Relaxed surfaces of Ta8Os (I4/mmm)

Miller indices refer to the conventional cell with roughly a = 9.9 Å, c = 3.3 Å. A slab's termination, or an adsorbate's site, needn't be the most stable one. Unless it was free, the lattice is the bulk crystal's, which may come from another functional.

A (110) slab (2 Os and 16 Ta atoms), relaxed in RPBE with the first 6 atoms held:
18
Lattice="3.2733 0 0 1.6366 7.0386 0 0 0 26.6794" pbc="T T F"
Ta 3.273 2.349 12.14
Ta 1.637 4.69 12.14
Ta 1.637 0 12.191
Os 0 0 14.489
Ta 1.637 2.298 14.489
Ta 3.273 4.741 14.489
Ta 3.274 2.259 7.468
Ta 1.636 4.78 7.468
Os 1.637 0 7.667
Ta 0 0 9.763
Ta 1.636 2.364 9.77
Ta 3.274 4.675 9.77
Ta 1.637 0 16.771
Ta 3.273 2.352 16.838
Ta 1.637 4.687 16.838
Ta 0 0 19.108
Ta 1.637 2.334 19.12
Ta 3.273 4.704 19.12

A (110) slab with O added as an adsorbate (1 O, 4 Os and 32 Ta atoms), relaxed in RPBE with the first 24 atoms held:
37
Lattice="6.5466 0 0 1.6366 7.0386 0 0 0 26.6794" pbc="T T F"
Ta 0 0 6.321
Ta 3.273 0 6.321
Ta 1.637 2.334 6.309
Ta 4.91 2.334 6.309
Ta 3.273 4.704 6.309
Ta 6.546 4.704 6.309
Ta 3.273 2.352 8.591
Ta 6.547 2.352 8.591
Ta 1.637 4.687 8.591
Ta 4.91 4.687 8.591
Ta 1.637 0 8.659
Ta 4.91 0 8.659
Os 0 0 10.941
Os 3.273 0 10.941
Ta 1.637 2.298 10.941
Ta 4.91 2.298 10.941
Ta 3.273 4.741 10.941
Ta 6.547 4.741 10.941
Ta 1.637 0 13.239
Ta 4.91 0 13.239
Ta 3.273 2.349 13.29
Ta 6.547 2.349 13.29
Ta 1.637 4.69 13.29
Ta 4.91 4.69 13.29
Ta 1.645 2.357 15.67
Ta 4.902 2.361 15.674
Ta 3.273 4.686 15.653
Ta 6.547 4.665 15.655
Ta 4.918 7.028 15.676
Ta 8.173 7.023 15.672
Os 1.629 0.043 17.753
Os 6.55 6.99 17.789
Ta 6.544 2.219 17.925
Ta 3.28 2.135 18.038
Ta 1.654 4.71 18.014
Ta 4.89 4.734 18.02
O 3.269 3.922 19.09

A (110) slab with O added as an adsorbate (1 O, 4 Os and 32 Ta atoms), relaxed in RPBE with the first 24 atoms held:
37
Lattice="6.5466 0 0 1.6366 7.0386 0 0 0 26.6794" pbc="T T F"
Ta 3.274 2.259 6.218
Ta 6.548 2.259 6.218
Ta 1.636 4.78 6.218
Ta 4.909 4.78 6.218
Os 1.637 0 6.417
Os 4.91 0 6.417
Ta 0 0 8.513
Ta 3.273 0 8.513
Ta 1.636 2.364 8.52
Ta 4.91 2.364 8.52
Ta 3.274 4.675 8.52
Ta 6.547 4.675 8.52
Ta 1.637 0 10.941
Ta 4.91 0 10.941
Ta 3.273 2.349 10.89
Ta 6.547 2.349 10.89
Ta 1.637 4.69 10.89
Ta 4.91 4.69 10.89
Os 0 0 13.239
Os 3.273 0 13.239
Ta 1.637 2.298 13.239
Ta 4.91 2.298 13.239
Ta 3.273 4.741 13.239
Ta 6.547 4.741 13.239
Ta 1.637 0 15.514
Ta 4.91 0 15.486
Ta 3.27 2.357 15.605
Ta 6.548 2.356 15.604
Ta 1.64 4.682 15.605
Ta 4.908 4.683 15.604
Ta 6.522 0.005 17.881
Ta 1.654 2.365 17.911
Ta 4.895 2.365 17.876
Ta 3.256 4.674 17.911
Ta 6.562 4.673 17.876
Ta 4.935 7.034 17.881
O 1.637 0 19.039

A (110) slab with O added as an adsorbate (1 O, 4 Os and 32 Ta atoms), relaxed in RPBE with the first 24 atoms held:
37
Lattice="6.5466 0 0 1.6366 7.0386 0 0 0 26.6794" pbc="T T F"
Ta 3.274 2.259 6.218
Ta 6.548 2.259 6.218
Ta 1.636 4.78 6.218
Ta 4.909 4.78 6.218
Os 1.637 0 6.417
Os 4.91 0 6.417
Ta 0 0 8.513
Ta 3.273 0 8.513
Ta 1.636 2.364 8.52
Ta 4.91 2.364 8.52
Ta 3.274 4.675 8.52
Ta 6.547 4.675 8.52
Ta 1.637 0 10.941
Ta 4.91 0 10.941
Ta 3.273 2.349 10.89
Ta 6.547 2.349 10.89
Ta 1.637 4.69 10.89
Ta 4.91 4.69 10.89
Os 0 0 13.239
Os 3.273 0 13.239
Ta 1.637 2.298 13.239
Ta 4.91 2.298 13.239
Ta 3.273 4.741 13.239
Ta 6.547 4.741 13.239
Ta 3.27 7.038 15.517
Ta 6.55 7.028 15.519
Ta 6.549 2.348 15.586
Ta 3.272 2.358 15.584
Ta 1.639 4.688 15.605
Ta 4.91 4.679 15.593
Ta 4.907 7.024 17.794
Ta 1.624 2.311 17.946
Ta 4.927 2.31 17.936
Ta 3.287 4.687 17.905
Ta 6.543 4.722 17.856
Ta 1.641 6.977 17.903
O 6.545 1.721 19.077

A (110) slab with CO added as an adsorbate (1 C, 1 O, 4 Os and 32 Ta atoms), relaxed in RPBE with the first 24 atoms held:
38
Lattice="6.5466 0 0 1.6366 7.0386 0 0 0 26.6794" pbc="T T F"
Ta 3.274 2.259 6.218
Ta 6.548 2.259 6.218
Ta 1.636 4.78 6.218
Ta 4.909 4.78 6.218
Os 1.637 0 6.417
Os 4.91 0 6.417
Ta 0 0 8.513
Ta 3.273 0 8.513
Ta 1.636 2.364 8.52
Ta 4.91 2.364 8.52
Ta 3.274 4.675 8.52
Ta 6.547 4.675 8.52
Ta 1.637 0 10.941
Ta 4.91 0 10.941
Ta 3.273 2.349 10.89
Ta 6.547 2.349 10.89
Ta 1.637 4.69 10.89
Ta 4.91 4.69 10.89
Os 0 0 13.239
Os 3.273 0 13.239
Ta 1.637 2.298 13.239
Ta 4.91 2.298 13.239
Ta 3.273 4.741 13.239
Ta 6.547 4.741 13.239
Ta 1.631 0.004 15.527
Ta 3.275 2.346 15.546
Ta 6.55 7.025 15.538
Ta 6.546 2.357 15.604
Ta 1.64 4.701 15.615
Ta 4.908 4.687 15.587
Ta 4.912 7.001 17.836
Ta 1.709 2.346 17.916
Ta 4.843 2.337 17.92
Ta 3.297 4.748 17.861
Ta 6.531 4.682 17.915
Ta 8.171 7.019 17.981
C 6.552 1.63 19.171
O 6.541 2.972 19.395

A (110) slab with CO added as an adsorbate (1 C, 1 O, 4 Os and 32 Ta atoms), relaxed in RPBE with the first 24 atoms held:
38
Lattice="6.5466 0 0 1.6366 7.0386 0 0 0 26.6794" pbc="T T F"
Ta 3.274 2.259 6.218
Ta 6.548 2.259 6.218
Ta 1.636 4.78 6.218
Ta 4.909 4.78 6.218
Os 1.637 0 6.417
Os 4.91 0 6.417
Ta 0 0 8.513
Ta 3.273 0 8.513
Ta 1.636 2.364 8.52
Ta 4.91 2.364 8.52
Ta 3.274 4.675 8.52
Ta 6.547 4.675 8.52
Ta 1.637 0 10.941
Ta 4.91 0 10.941
Ta 3.273 2.349 10.89
Ta 6.547 2.349 10.89
Ta 1.637 4.69 10.89
Ta 4.91 4.69 10.89
Os 0 0 13.239
Os 3.273 0 13.239
Ta 1.637 2.298 13.239
Ta 4.91 2.298 13.239
Ta 3.273 4.741 13.239
Ta 6.547 4.741 13.239
Ta 1.628 0.002 15.502
Ta 6.555 7.031 15.459
Ta 3.27 2.361 15.612
Ta 6.548 2.358 15.616
Ta 1.643 4.68 15.615
Ta 4.904 4.691 15.596
Ta 4.864 2.424 17.872
Ta 6.563 4.667 17.892
Ta 3.273 4.783 17.94
Ta 5.036 7.033 17.87
Ta 8.075 7.033 17.892
Ta 1.675 2.351 17.998
C 1.81 0.306 19.1
O 0.829 0.988 19.679

A (110) slab with CO added as an adsorbate (1 C, 1 O, 4 Os and 32 Ta atoms), relaxed in RPBE with the first 24 atoms held:
38
Lattice="6.5466 0 0 1.6366 7.0386 0 0 0 26.6794" pbc="T T F"
Ta 0 0 6.321
Ta 3.273 0 6.321
Ta 1.637 2.334 6.309
Ta 4.91 2.334 6.309
Ta 3.273 4.704 6.309
Ta 6.546 4.704 6.309
Ta 3.273 2.352 8.591
Ta 6.547 2.352 8.591
Ta 1.637 4.687 8.591
Ta 4.91 4.687 8.591
Ta 1.637 0 8.659
Ta 4.91 0 8.659
Os 0 0 10.941
Os 3.273 0 10.941
Ta 1.637 2.298 10.941
Ta 4.91 2.298 10.941
Ta 3.273 4.741 10.941
Ta 6.547 4.741 10.941
Ta 1.637 0 13.239
Ta 4.91 0 13.239
Ta 3.273 2.349 13.29
Ta 6.547 2.349 13.29
Ta 1.637 4.69 13.29
Ta 4.91 4.69 13.29
Ta 3.299 0.002 15.659
Ta 1.639 2.348 15.69
Ta 4.907 2.384 15.663
Ta 3.271 4.689 15.69
Ta 6.549 4.653 15.663
Ta 8.158 7.036 15.658
Os 6.547 7.036 17.745
Os 1.637 0.001 17.909
Ta 3.288 2.295 17.967
Ta 6.53 2.294 17.965
Ta 1.619 4.743 17.967
Ta 4.927 4.742 17.965
C 3.269 7.02 19.826
O 3.267 7.009 20.998
